Relaxed point defects in SiTe3O12Na2FH (Cm)

Each is one defect in a periodic cell, named by the atoms that it adds and removes. Nearby atoms may have rearranged, and its site needn't be the most stable one. Unless it was free, the lattice is the bulk crystal's, which may come from another functional.

Te in place of one F atom (F3H4Na8O48Si4Te13, charge +5), loosely relaxed in r2SCAN:
80
Lattice="3.778 -7.1445 -5.7963 -3.778 -7.1445 5.7963 -11.6994 0 0.0907" pbc="T T T"
O -4.29 -7.142 -5.297
O 1.024 -8.543 -3.875
O -8.264 -7.149 -3.942
O 1.029 -5.745 -3.876
O -4.717 -9.061 -3.81
O -4.716 -5.231 -3.814
Te -3.998 -7.141 -3.387
Na -7.199 -9.299 -3.097
Na -7.211 -4.978 -3.106
Te -3.929 -10.777 -2.793
Na -0.87 -9.096 -2.752
Te -9.794 -7.146 -2.808
Na -0.87 -5.191 -2.759
Te -3.929 -3.511 -2.792
F 0.123 -10.794 -1.888
O -3.095 -9.271 -1.872
O -3.1 -5.031 -1.878
F 0.12 -3.494 -1.888
O -5.493 -10.683 -1.755
O -8.896 -8.529 -1.817
O 0.381 -7.144 -1.779
O -8.894 -5.766 -1.815
O -5.494 -3.611 -1.756
H -10.851 -10.699 -1.164
H -10.855 -3.591 -1.164
O -1.174 -13.018 -0.377
O -1.206 -8.404 -0.401
O -3.686 -7.146 -0.38
O -1.202 -5.881 -0.399
O -1.176 -1.27 -0.377
O -7.036 -12.002 -0.311
O -9.53 -10.655 -0.349
O -7.028 -9.443 -0.321
O -7.025 -4.848 -0.321
O -9.532 -3.636 -0.349
O -7.037 -2.288 -0.313
Te -8.834 -12.377 -0.09
H -4.611 -7.146 -0.058
Te -8.835 -1.914 -0.087
Te -2.923 -12.519 0.056
Si -5.844 -10.689 0.058
Te -2.872 -9.051 0.072
Te -8.75 -8.858 0.069
Si -11.687 -7.146 0.074
Te -8.749 -5.431 0.069
Te -2.87 -5.24 0.072
Si -5.845 -3.6 0.06
Te -2.922 -1.769 0.058
O -4.683 -11.972 0.426
O -2.176 -10.766 0.384
O -4.686 -9.389 0.407
O -4.682 -4.896 0.407
O -2.178 -3.523 0.38
O -4.686 -2.313 0.425
O -10.498 -12.988 0.459
O -10.526 -8.43 0.459
O -8.036 -7.145 0.549
O -10.527 -5.86 0.461
O -10.491 -1.293 0.463
O -6.239 -10.73 1.846
O -12.085 -7.145 1.837
O -6.237 -3.559 1.845
O -8.723 -9.505 1.897
O -2.808 -8.536 1.903
O -2.806 -5.753 1.905
O -8.724 -4.784 1.896
Te -1.901 -7.147 2.845
Na -4.771 -8.962 3.024
Na -10.556 -8.741 2.978
Na -10.552 -5.546 2.983
Na -4.769 -5.323 3.022
O -6.864 -9.266 3.947
O -12.646 -8.529 3.914
F -9.391 -7.148 3.927
O -12.642 -5.772 3.916
O -6.864 -5.027 3.944
O -3.36 -7.146 4.022
H -8.65 -7.146 4.569
O -7.445 -7.144 5.488
Si -3.814 -7.147 5.781

Te in place of one F atom (F3H4Na8O48Si4Te13, charge +4, atomic moments summing to 0.6 μB), loosely relaxed in r2SCAN:
80
Lattice="3.778 -7.1445 -5.7963 -3.778 -7.1445 5.7963 -11.6994 0 0.0907" pbc="T T T"
O -4.345 -7.143 -5.246
O 1.01 -8.536 -3.887
O -8.271 -7.144 -3.935
O 1.01 -5.755 -3.887
O -4.74 -9.153 -3.831
O -4.74 -5.133 -3.833
Te -4.103 -7.141 -3.27
Na -7.14 -9.245 -3.048
Na -7.142 -5.044 -3.047
Na -0.899 -9.074 -2.78
Te -9.804 -7.145 -2.813
Na -0.9 -5.217 -2.781
F 0.144 -10.759 -1.893
O -3.107 -9.272 -1.878
O -3.11 -5.025 -1.883
F 0.142 -3.532 -1.892
O -5.486 -10.702 -1.765
O -8.915 -8.54 -1.828
O 0.375 -7.146 -1.783
O -8.916 -5.753 -1.825
O -5.487 -3.588 -1.767
H -10.837 -10.691 -1.155
H -10.838 -3.598 -1.156
O -1.175 -13.021 -0.376
O -7.032 -9.454 -0.35
O -1.205 -8.409 -0.403
O -3.676 -7.146 -0.367
O -1.208 -5.883 -0.405
O -7.032 -4.836 -0.351
O -1.174 -1.269 -0.375
O -7.028 -12.014 -0.315
O -9.527 -10.668 -0.321
O -9.526 -3.62 -0.324
O -7.028 -2.275 -0.314
Te -8.821 -12.4 -0.053
Te -8.82 -1.888 -0.052
Te -2.922 -12.521 0.043
Si -5.847 -10.701 0.044
H -4.605 -7.148 -0.047
Si 0.013 -7.144 -0.018
Si -5.847 -3.588 0.044
Te -2.922 -1.77 0.045
Te -2.871 -9.054 0.067
Te -8.752 -8.867 0.06
Te -8.753 -5.421 0.06
Te -2.872 -5.236 0.066
O -4.675 -11.971 0.411
O -2.173 -10.769 0.385
O -4.688 -9.386 0.393
O -4.686 -4.901 0.389
O -2.173 -3.522 0.384
O -4.677 -2.315 0.412
O -10.51 -12.985 0.461
O -10.526 -8.429 0.458
O -8.029 -7.143 0.49
O -10.53 -5.855 0.458
O -10.507 -1.3 0.459
O -6.225 -10.717 1.833
O -12.085 -7.143 1.841
O -6.225 -3.573 1.833
O -8.684 -9.433 1.906
O -2.803 -8.537 1.903
O -2.803 -5.753 1.903
O -8.688 -4.851 1.904
Te -1.897 -7.145 2.856
Te -7.709 -10.658 2.976
Na -4.752 -8.978 3.04
Na -10.558 -8.757 2.986
Na -10.557 -5.533 2.989
Na -4.752 -5.312 3.04
Te -7.709 -3.631 2.976
O -6.844 -9.285 3.94
O -12.648 -8.523 3.932
F -9.412 -7.147 3.938
O -12.649 -5.769 3.934
O -6.847 -5.011 3.936
O -3.369 -7.146 4.017
H -8.666 -7.147 4.575
O -7.443 -7.146 5.464
Si -3.805 -7.144 5.789

Te in place of one O atom (F4H4Na8O47Si4Te13, charge +2), loosely relaxed in r2SCAN:
80
Lattice="3.778 -7.1445 -5.7963 -3.778 -7.1445 5.7963 -11.6994 0 0.0907" pbc="T T T"
O -4.132 -7.254 -5.357
O -8.275 -7.091 -3.978
O 1.038 -8.465 -3.94
O 0.982 -5.734 -3.876
O -4.874 -9.364 -3.816
O -4.899 -4.964 -3.766
Na -0.986 -9.032 -2.927
Te -3.967 -10.735 -2.827
Na -6.809 -8.852 -2.766
Te -9.799 -7.106 -2.808
Na -1.008 -5.293 -2.8
Te -4.002 -3.606 -2.838
F 0.753 -10.725 -2.711
Na -6.772 -5.411 -2.541
H -10.25 -10.693 -1.958
F -5.679 -7.187 -1.851
F 0.189 -3.617 -1.884
O -3.083 -9.329 -1.806
O -8.87 -8.472 -1.837
O 0.36 -7.158 -1.774
O -8.943 -5.701 -1.805
O -3.085 -4.992 -1.83
O -5.461 -10.778 -1.691
O -5.477 -3.575 -1.669
H -4.911 -7.164 -1.247
H -10.754 -3.592 -1.167
O -9.507 -10.586 -0.369
O -6.986 -9.455 -0.356
O -3.662 -7.155 -0.379
O -1.227 -5.947 -0.391
O -1.202 -1.38 -0.447
O -1.11 -12.989 -0.279
O -7.095 -12.009 -0.289
O -7.02 -4.906 -0.264
O -7.047 -2.392 -0.323
O -1.187 -8.535 -0.23
O -9.542 -3.553 -0.239
Te -2.949 -12.551 0.041
Te -2.94 -5.342 0.046
Te -2.955 -1.862 0.03
Si -0.149 -0.186 -0.033
Te -8.794 -12.667 0.106
Si -5.906 -10.793 0.078
Te -8.687 -8.902 0.061
Te -3.066 -8.914 0.078
Si -11.705 -7.06 0.108
Te -8.782 -5.352 0.104
Si -5.864 -3.598 0.086
Te -8.741 -1.776 0.104
Te -11.718 -10.297 0.28
O -10.59 -8.472 0.344
O -4.704 -12.058 0.435
O -2.286 -10.711 0.436
O -2.214 -3.597 0.393
O -4.754 -9.474 0.503
O -8.137 -7.144 0.486
O -10.539 -5.859 0.496
O -4.693 -4.866 0.475
O -4.711 -2.276 0.475
O -10.466 -1.086 0.542
O -6.259 -10.759 1.842
O -12.054 -7.24 1.839
O -8.67 -9.347 1.932
O -2.799 -5.859 1.872
O -6.218 -3.564 1.876
O -2.846 -8.528 1.953
O -8.622 -4.984 1.979
Na -4.813 -9.146 2.952
Te -13.545 -7.158 3.001
Na -4.7 -5.219 2.959
Na -10.542 -5.473 3.098
Na -10.569 -8.874 3.19
O -6.899 -9.335 3.934
O -12.602 -5.79 3.861
O -12.752 -8.607 3.996
F -9.404 -7.168 3.95
O -6.795 -4.975 3.966
O -3.326 -7.001 4.146
H -8.636 -7.17 4.552
O -7.358 -7.18 5.397

Te in place of one O atom (F4H4Na8O47Si4Te13, charge +4), loosely relaxed in r2SCAN:
80
Lattice="3.778 -7.1445 -5.7963 -3.778 -7.1445 5.7963 -11.6994 0 0.0907" pbc="T T T"
O -4.034 -7.345 -5.355
O -8.29 -7.138 -3.993
O 0.985 -8.501 -3.903
O 1.032 -5.714 -3.896
O -4.902 -9.398 -3.846
O -4.842 -5.061 -3.734
Na -1.284 -8.701 -3.176
Te 1.898 -7.117 -2.91
Na -6.829 -8.867 -2.822
Na -0.962 -5.218 -2.808
Te -3.987 -3.645 -2.833
Na -6.718 -5.504 -2.496
F 0.184 -3.556 -1.924
F -0.221 -10.506 -1.758
O -3.133 -9.292 -1.836
O -8.88 -8.496 -1.833
F -5.689 -7.279 -1.819
O 0.371 -7.112 -1.771
O -8.909 -5.742 -1.805
O -3.031 -4.97 -1.808
O -5.455 -10.805 -1.692
O -5.481 -3.611 -1.699
H -9.57 -10.695 -1.488
H -4.915 -7.181 -1.239
H -10.77 -3.574 -1.203
O -9.604 -10.596 -0.514
O -7.012 -9.519 -0.404
O -3.64 -7.127 -0.381
O -1.223 -5.939 -0.381
O -7.065 -2.456 -0.363
O -1.213 -1.374 -0.441
O -1.051 -12.95 -0.293
O -7.067 -12.047 -0.281
O -1.164 -8.564 -0.326
O -6.992 -4.949 -0.257
O -9.559 -3.577 -0.264
Si -0.141 -0.189 -0.062
Te -2.918 -12.558 0.016
Te -8.648 -8.864 0.049
Te -3.118 -8.899 0.036
Te -2.964 -1.874 0.028
Si -5.886 -10.823 0.069
Te -0.099 -10.171 0.09
Si -11.683 -6.997 0.089
Te -8.762 -5.353 0.092
Te -2.924 -5.312 0.065
Si -5.861 -3.618 0.07
Te -8.744 -1.832 0.073
Te -8.698 -12.818 0.17
O -2.196 -10.679 0.333
O -10.601 -8.507 0.301
O -4.735 -2.267 0.42
O -4.644 -12.026 0.461
O -4.783 -9.467 0.495
O -8.121 -7.149 0.535
O -10.502 -5.879 0.521
O -4.686 -4.868 0.468
O -2.216 -3.581 0.46
O -10.41 -1.007 0.511
O -6.268 -10.748 1.826
O -8.79 -9.502 1.839
O -12.069 -7.294 1.79
O -2.816 -8.527 1.887
O -2.771 -5.784 1.91
O -6.23 -3.548 1.862
O -8.612 -4.992 1.963
Na -4.822 -5.336 2.837
Na -4.82 -9.077 2.952
Te -13.54 -7.156 2.987
Te -7.753 -3.604 2.958
Na -10.544 -5.451 3.064
Na -10.459 -8.785 3.315
O -6.924 -9.331 3.918
F -9.303 -7.078 3.886
O -12.586 -5.828 3.886
O -12.731 -8.621 3.965
O -6.79 -4.982 3.954
O -3.354 -7.058 4.085
H -8.557 -7.118 4.511
O -7.337 -7.179 5.413

Te in place of one O atom (F4H4Na8O47Si4Te13, charge +6), loosely relaxed in r2SCAN:
80
Lattice="3.778 -7.1445 -5.7963 -3.778 -7.1445 5.7963 -11.6994 0 0.0907" pbc="T T T"
O -6.334 -7.264 -5.377
O -3.833 -7.321 -5.445
O -4.91 -9.27 -3.861
O 0.974 -8.553 -3.908
O -8.281 -7.202 -3.949
O 1.015 -5.786 -3.916
O -5.024 -5.115 -3.921
Na -1.251 -8.715 -3.2
Te 1.882 -7.183 -2.892
Te -3.961 -10.715 -2.846
Na -0.962 -5.265 -2.805
Te -3.972 -3.664 -2.843
Na -6.825 -8.915 -2.678
Na -6.794 -5.558 -2.534
F 0.178 -3.583 -1.955
O -3.116 -5.081 -1.872
O -3.11 -9.259 -1.84
O -8.944 -8.613 -1.786
F -5.734 -7.26 -1.767
O -8.944 -5.773 -1.791
O -5.499 -3.706 -1.778
O -5.44 -10.692 -1.712
F -0.18 -10.514 -1.669
O 0.368 -7.181 -1.745
H -9.614 -10.914 -1.322
H -4.993 -7.157 -1.153
H -10.792 -3.548 -1.225
O -6.993 -12.03 -0.442
O -1.261 -6.001 -0.422
O -7.015 -2.455 -0.436
O -1.104 -1.36 -0.355
O -9.567 -10.859 -0.344
O -7.016 -9.512 -0.344
O -3.7 -7.131 -0.296
O -7.013 -4.937 -0.257
O -1.009 -12.859 -0.238
O -1.161 -8.575 -0.226
O -9.577 -3.492 -0.241
Te -2.932 -12.576 0.006
Si -5.85 -10.801 0.042
Te -3.133 -8.897 0.033
Te -2.932 -5.326 0.04
Si -5.838 -3.63 0.045
Te -2.898 -1.892 0.016
Te -8.526 -12.85 0.122
Te -8.66 -8.871 0.096
Si -11.698 -7.02 0.099
Te -8.782 -5.351 0.093
Te -8.648 -1.801 0.064
Te -0.179 -10.241 0.183
O -2.231 -10.687 0.341
O -4.694 -2.286 0.329
O -4.656 -12.051 0.41
O -10.605 -8.574 0.386
O -2.161 -3.617 0.384
O -4.779 -9.496 0.545
O -10.535 -5.867 0.524
O -4.687 -4.866 0.465
O -8.154 -7.145 0.561
O -6.309 -10.904 1.782
O -6.24 -3.487 1.831
O -8.743 -9.497 1.894
O -2.797 -8.575 1.888
O -12.085 -7.182 1.887
O -2.75 -5.733 1.921
O -8.651 -4.921 1.956
Na -4.856 -5.338 2.783
Te -1.948 -7.171 2.891
Na -4.783 -9.057 2.981
Na -10.624 -5.437 2.972
Na -10.452 -8.752 3.253
F -9.298 -7.036 3.822
O -6.839 -9.403 3.906
O -6.78 -4.951 3.947
O -12.749 -8.567 4.003
O -3.493 -7.135 3.991
O -12.772 -5.788 4.067
H -8.531 -7.114 4.405
O -7.245 -7.202 5.322
Si -3.922 -7.187 5.754

Te in place of one O atom (F4H4Na8O47Si4Te13, charge +3, atomic moments summing to 0.7 μB), loosely relaxed in r2SCAN:
80
Lattice="3.778 -7.1445 -5.7963 -3.778 -7.1445 5.7963 -11.6994 0 0.0907" pbc="T T T"
O -4.106 -7.274 -5.36
O -8.275 -7.113 -3.985
O 1.031 -8.491 -3.923
O 0.998 -5.739 -3.881
O -4.881 -9.378 -3.829
O -4.908 -4.972 -3.77
Na -1.114 -8.881 -3.054
Na -6.822 -8.885 -2.789
Te -9.79 -7.115 -2.814
Na -1.002 -5.268 -2.813
Te -3.999 -3.619 -2.838
Na -6.718 -5.498 -2.489
F 0.452 -10.674 -2.421
H -10.384 -10.671 -1.879
F 0.189 -3.612 -1.9
O -3.091 -9.326 -1.819
O -8.878 -8.49 -1.832
F -5.654 -7.266 -1.842
O 0.38 -7.152 -1.762
O -8.924 -5.716 -1.811
O -3.083 -4.999 -1.83
O -5.455 -10.785 -1.693
O -5.482 -3.582 -1.68
H -4.886 -7.208 -1.244
H -10.756 -3.591 -1.185
O -9.624 -10.549 -0.368
O -6.989 -9.483 -0.37
O -3.637 -7.166 -0.372
O -1.239 -5.961 -0.414
O -1.197 -1.392 -0.441
O -1.076 -12.977 -0.292
O -7.104 -12.005 -0.296
O -1.137 -8.599 -0.283
O -7.01 -4.917 -0.265
O -9.538 -3.555 -0.26
O -7.043 -2.401 -0.325
Te -2.924 -12.559 0.033
Te -2.942 -5.336 0.046
Te -2.949 -1.876 0.03
Si -0.146 -0.193 -0.048
Te -8.773 -12.716 0.112
Si -5.895 -10.813 0.075
Te -8.666 -8.901 0.056
Te -3.076 -8.935 0.058
Si -11.69 -7.006 0.094
Te -8.773 -5.347 0.093
Si -5.86 -3.605 0.079
Te -8.738 -1.793 0.091
O -4.679 -12.06 0.434
O -2.231 -10.71 0.406
Te -11.675 -10.164 0.429
O -10.588 -8.441 0.385
O -2.214 -3.604 0.425
O -4.755 -9.489 0.505
O -8.142 -7.147 0.488
O -10.535 -5.834 0.498
O -4.697 -4.88 0.464
O -4.712 -2.277 0.451
O -10.445 -1.061 0.523
O -6.262 -10.771 1.835
O -12.076 -7.247 1.804
O -8.69 -9.367 1.919
O -2.813 -8.54 1.919
O -2.788 -5.827 1.883
O -6.219 -3.564 1.868
O -8.617 -4.99 1.968
Na -4.78 -5.309 2.874
Na -4.805 -9.137 2.952
Te -13.546 -7.156 2.996
Te -7.746 -3.6 2.959
Na -10.555 -5.418 3.08
Na -10.466 -8.769 3.315
O -6.894 -9.347 3.931
O -12.597 -5.801 3.86
O -12.725 -8.606 3.977
F -9.349 -7.054 3.953
O -6.789 -4.976 3.963
O -3.342 -7.039 4.112
H -8.583 -7.106 4.556
O -7.333 -7.186 5.403

Te in place of one O atom (F4H4Na8O47Si4Te13, charge +5, atomic moments summing to 0.8 μB), loosely relaxed in r2SCAN:
80
Lattice="3.778 -7.1445 -5.7963 -3.778 -7.1445 5.7963 -11.6994 0 0.0907" pbc="T T T"
O -3.938 -7.348 -5.384
O -8.302 -7.188 -3.971
O -4.903 -9.355 -3.855
O 0.965 -8.527 -3.901
O 1.022 -5.747 -3.904
O -4.904 -5.075 -3.807
Na -1.265 -8.72 -3.183
Te 1.883 -7.149 -2.901
Na -0.973 -5.243 -2.814
Te -3.983 -3.64 -2.837
Na -6.814 -8.878 -2.742
Na -6.761 -5.519 -2.511
F 0.174 -3.579 -1.951
O -3.11 -9.277 -1.841
O -8.913 -8.544 -1.808
F -5.687 -7.252 -1.819
O 0.366 -7.145 -1.755
O -8.931 -5.757 -1.798
O -3.083 -5.02 -1.843
O -5.436 -10.731 -1.7
F -0.191 -10.501 -1.712
O -5.497 -3.642 -1.737
H -9.572 -10.762 -1.402
H -4.934 -7.165 -1.212
H -10.789 -3.574 -1.222
O -6.972 -12.042 -0.374
O -9.573 -10.674 -0.427
O -7.013 -9.514 -0.375
O -1.248 -5.962 -0.407
O -7.063 -2.451 -0.387
O -1.174 -1.415 -0.397
O -1.024 -12.946 -0.27
O -1.156 -8.561 -0.269
O -3.666 -7.134 -0.345
O -7.011 -4.936 -0.264
O -9.59 -3.543 -0.258
Si -0.157 -0.175 -0.054
Te -2.91 -12.568 0.01
Te -3.112 -8.901 0.027
Te -2.949 -1.888 0.028
Te -8.539 -12.818 0.148
Si -5.841 -10.788 0.057
Te -0.122 -10.192 0.139
Te -8.652 -8.861 0.074
Si -11.695 -6.996 0.097
Te -8.779 -5.346 0.091
Te -2.938 -5.324 0.052
Si -5.861 -3.62 0.057
Te -8.738 -1.824 0.069
O -2.193 -10.685 0.329
O -4.626 -12.016 0.441
O -10.605 -8.522 0.356
O -2.214 -3.605 0.435
O -4.733 -2.27 0.377
O -4.774 -9.465 0.52
O -8.138 -7.139 0.549
O -10.524 -5.863 0.521
O -4.698 -4.872 0.457
O -10.286 -0.725 0.477
O -6.286 -10.812 1.804
O -12.08 -7.205 1.843
O -6.229 -3.529 1.847
O -8.768 -9.49 1.869
O -2.796 -8.564 1.881
O -2.774 -5.773 1.914
O -8.632 -4.958 1.959
Na -4.846 -5.35 2.806
Te -1.905 -7.175 2.895
Te -7.741 -3.587 2.948
Na -4.804 -9.075 2.961
Na -10.593 -5.438 3.001
Na -10.451 -8.76 3.298
O -6.891 -9.359 3.916
F -9.312 -7.04 3.872
O -6.782 -4.97 3.95
O -12.721 -8.587 3.973
O -3.438 -7.121 4.027
O -12.694 -5.798 3.974
H -8.548 -7.104 4.469
O -7.296 -7.19 5.373

Te in place of one Na atom (F4H4Na7O48Si4Te13, charge +3), loosely relaxed in r2SCAN:
80
Lattice="3.778 -7.1445 -5.7963 -3.778 -7.1445 5.7963 -11.6994 0 0.0907" pbc="T T T"
O -4.285 -7.152 -5.38
O -4.817 -9.344 -3.855
O 0.976 -8.564 -3.912
O -8.268 -7.097 -3.901
O 0.993 -5.805 -3.908
O -4.913 -4.955 -3.811
Te 1.866 -7.2 -2.93
Na -0.952 -9.027 -2.774
Na -6.835 -8.877 -2.826
Na -0.956 -5.306 -2.824
Te -6.843 -5.085 -2.584
F -6.029 -6.717 -2.117
F 0.198 -10.721 -1.901
O -3.025 -9.374 -1.873
O -8.928 -8.575 -1.854
O -3.061 -4.938 -1.883
F 0.187 -3.617 -1.887
O -5.499 -10.747 -1.775
O 0.392 -7.146 -1.774
O -8.894 -5.767 -1.833
O -5.501 -3.678 -1.8
H -10.753 -10.728 -1.179
H -10.77 -3.601 -1.164
O -7.046 -4.866 -0.525
O -1.169 -13.045 -0.382
O -1.179 -8.446 -0.392
O -3.616 -7.158 -0.412
O -1.226 -5.919 -0.417
O -7.019 -2.348 -0.355
O -7.032 -11.998 -0.286
O -9.489 -10.738 -0.3
O -7.017 -9.431 -0.346
H -4.595 -7.188 -0.348
O -9.461 -3.608 -0.319
O -1.156 -1.295 -0.348
Te -8.771 -12.548 0.023
Te -2.911 -12.516 0.009
Si -5.833 -10.723 -0.001
Te -2.869 -9.065 0.035
Te -8.771 -8.933 0.039
Si -0.025 -7.174 -0.001
Te -2.896 -5.271 0.031
Te -2.906 -1.794 0.01
Te -8.859 -5.413 0.108
Si -5.824 -3.531 0.118
Te -8.755 -1.773 0.067
Si -11.69 -0.016 0.079
O -4.684 -9.394 0.332
O -4.714 -4.897 0.333
O -4.675 -2.296 0.345
O -4.661 -11.994 0.383
O -2.179 -10.78 0.436
O -8.082 -7.139 0.392
O -2.21 -3.547 0.401
O -10.529 -13.003 0.504
O -10.521 -8.433 0.472
O -10.613 -5.838 0.463
O -10.523 -1.304 0.469
O -6.152 -10.711 1.789
O -6.237 -3.66 1.786
O -8.625 -9.353 1.938
O -2.802 -8.541 1.879
O -12.087 -7.156 1.85
O -2.816 -5.787 1.874
O -8.583 -4.996 1.924
Te -7.638 -10.689 2.883
Te -1.894 -7.168 2.876
Te -7.731 -3.591 2.946
Na -4.696 -9.037 3.047
Na -10.573 -8.649 2.979
Na -10.607 -5.414 3.044
Na -4.718 -5.288 3.055
O -6.867 -9.292 3.908
F -9.418 -7.079 3.946
O -12.715 -5.747 3.942
O -6.841 -4.996 3.909
O -12.692 -8.571 3.959
O -3.386 -7.153 4.018
H -8.668 -7.115 4.577
O -7.414 -7.164 5.431

Te in place of one Si atom (F4H4Na8O48Si3Te13, charge +2), loosely relaxed in r2SCAN:
80
Lattice="3.778 -7.1445 -5.7963 -3.778 -7.1445 5.7963 -11.6994 0 0.0907" pbc="T T T"
O -4.357 -7.143 -5.362
O -4.817 -9.311 -3.863
O 1.043 -8.522 -3.916
O 1.044 -5.765 -3.916
O -4.82 -4.973 -3.865
O -8.258 -7.144 -3.835
Na -0.947 -9.048 -2.776
Te 1.841 -7.144 -2.843
Na -0.946 -5.239 -2.777
Na -6.762 -8.868 -2.645
Na -6.764 -5.42 -2.644
F 0.225 -10.753 -1.907
O -3.053 -9.326 -1.877
F -5.624 -7.144 -1.851
O -3.053 -4.966 -1.88
F 0.225 -3.533 -1.906
O -8.938 -8.543 -1.824
O 0.303 -7.144 -1.798
O -8.94 -5.747 -1.822
O -5.46 -10.68 -1.723
O -5.461 -3.609 -1.724
H -10.704 -10.731 -1.208
H -4.864 -7.144 -1.222
H -10.705 -3.555 -1.206
O -1.221 -12.924 -0.44
O -6.974 -11.987 -0.373
O -3.629 -7.144 -0.372
O -6.974 -2.301 -0.373
O -1.222 -1.364 -0.44
O -9.448 -10.721 -0.337
O -7.032 -9.425 -0.328
O -1.172 -8.426 -0.349
O -1.172 -5.862 -0.348
O -7.032 -4.862 -0.328
O -9.448 -3.566 -0.336
Te -3.011 -12.449 0.036
Te -2.917 -8.942 0.011
Si -0.003 -7.143 -0.003
Te -2.917 -5.345 0.009
Te -3.011 -1.84 0.038
Te -8.687 -12.484 0.056
Si -5.854 -10.668 0.056
Te -8.77 -8.902 0.085
Te -8.771 -5.385 0.086
Si -5.854 -3.619 0.055
Te -8.686 -1.803 0.057
O -2.26 -10.723 0.392
O -4.683 -9.405 0.431
O -10.543 -8.443 0.418
O -10.545 -5.842 0.42
O -4.681 -4.881 0.429
O -2.26 -3.565 0.394
O -10.514 -12.886 0.504
O -4.741 -11.998 0.478
O -8.082 -7.143 0.458
O -4.743 -2.287 0.479
O -10.513 -1.4 0.502
O -6.234 -10.674 1.825
O -6.234 -3.612 1.825
O -8.666 -9.356 1.948
O -2.753 -8.524 1.892
O -11.991 -7.143 1.876
O -2.755 -5.765 1.892
O -8.668 -4.929 1.947
Te -7.74 -10.717 2.941
Na -4.783 -9.069 2.877
Te -13.526 -7.144 2.921
Na -4.783 -5.217 2.876
Te -7.74 -3.571 2.941
Na -10.59 -8.847 3.036
Na -10.59 -5.442 3.036
O -6.903 -9.289 3.936
F -9.431 -7.145 3.941
O -3.426 -7.144 3.918
O -6.905 -5.005 3.933
O -12.734 -8.541 3.983
O -12.735 -5.748 3.984
H -8.67 -7.145 4.552
O -7.403 -7.145 5.451
Te -3.782 -7.143 5.792

Te in place of one Si atom (F4H4Na8O48Si3Te13, charge +1, atomic moments summing to 0.9 μB), loosely relaxed in r2SCAN:
80
Lattice="3.778 -7.1445 -5.7963 -3.778 -7.1445 5.7963 -11.6994 0 0.0907" pbc="T T T"
O -4.339 -7.145 -5.372
O -4.804 -9.314 -3.856
O 1.035 -8.524 -3.911
O 1.034 -5.763 -3.912
O -4.806 -4.969 -3.86
O -8.265 -7.142 -3.823
Na -0.94 -9.052 -2.772
Te 1.838 -7.144 -2.843
Na -0.94 -5.234 -2.773
Na -6.766 -8.863 -2.653
Na -6.767 -5.423 -2.653
F 0.234 -10.757 -1.901
O -3.045 -9.328 -1.882
F -5.62 -7.143 -1.856
O -3.046 -4.967 -1.882
F 0.233 -3.53 -1.9
O -8.936 -8.54 -1.81
O 0.299 -7.142 -1.789
O -8.94 -5.749 -1.807
O -5.46 -10.669 -1.722
O -5.463 -3.621 -1.719
H -10.694 -10.73 -1.2
H -4.855 -7.143 -1.229
H -10.694 -3.555 -1.201
O -1.241 -12.919 -0.438
O -6.966 -11.969 -0.378
O -1.171 -8.423 -0.354
O -3.629 -7.144 -0.389
O -6.968 -2.32 -0.375
O -1.243 -1.362 -0.44
O -9.443 -10.709 -0.335
O -7.029 -9.416 -0.324
O -1.171 -5.867 -0.349
O -7.028 -4.874 -0.323
O -9.441 -3.578 -0.339
Te -3.019 -12.447 0.038
Te -2.918 -8.943 0.005
Si -0.004 -7.143 -0.004
Te -2.918 -5.345 0.006
Te -3.021 -1.842 0.04
Te -8.678 -12.482 0.054
Si -5.854 -10.656 0.057
Te -8.773 -8.902 0.087
Te -8.773 -5.385 0.088
Si -5.855 -3.631 0.055
Te -8.679 -1.806 0.055
O -2.271 -10.714 0.389
O -4.689 -9.392 0.427
O -10.547 -8.438 0.416
O -10.548 -5.844 0.423
O -4.687 -4.891 0.426
O -2.269 -3.575 0.385
O -10.495 -12.887 0.504
O -4.747 -11.978 0.483
O -8.088 -7.143 0.474
O -4.751 -2.306 0.487
O -10.495 -1.405 0.5
O -6.232 -10.661 1.822
O -6.234 -3.625 1.825
O -8.676 -9.358 1.947
O -2.754 -8.523 1.876
O -11.986 -7.145 1.866
O -2.757 -5.766 1.877
O -8.678 -4.925 1.949
Te -7.741 -10.717 2.942
Na -4.781 -9.064 2.884
Te -13.523 -7.144 2.916
Na -4.78 -5.224 2.884
Te -7.74 -3.571 2.941
Na -10.592 -8.847 3.038
Na -10.593 -5.443 3.038
O -6.918 -9.292 3.931
F -9.434 -7.145 3.942
O -3.417 -7.146 3.907
O -6.919 -5.002 3.925
O -12.725 -8.543 3.978
O -12.726 -5.747 3.979
H -8.672 -7.143 4.559
O -7.427 -7.143 5.457
Te -3.785 -7.143 5.793
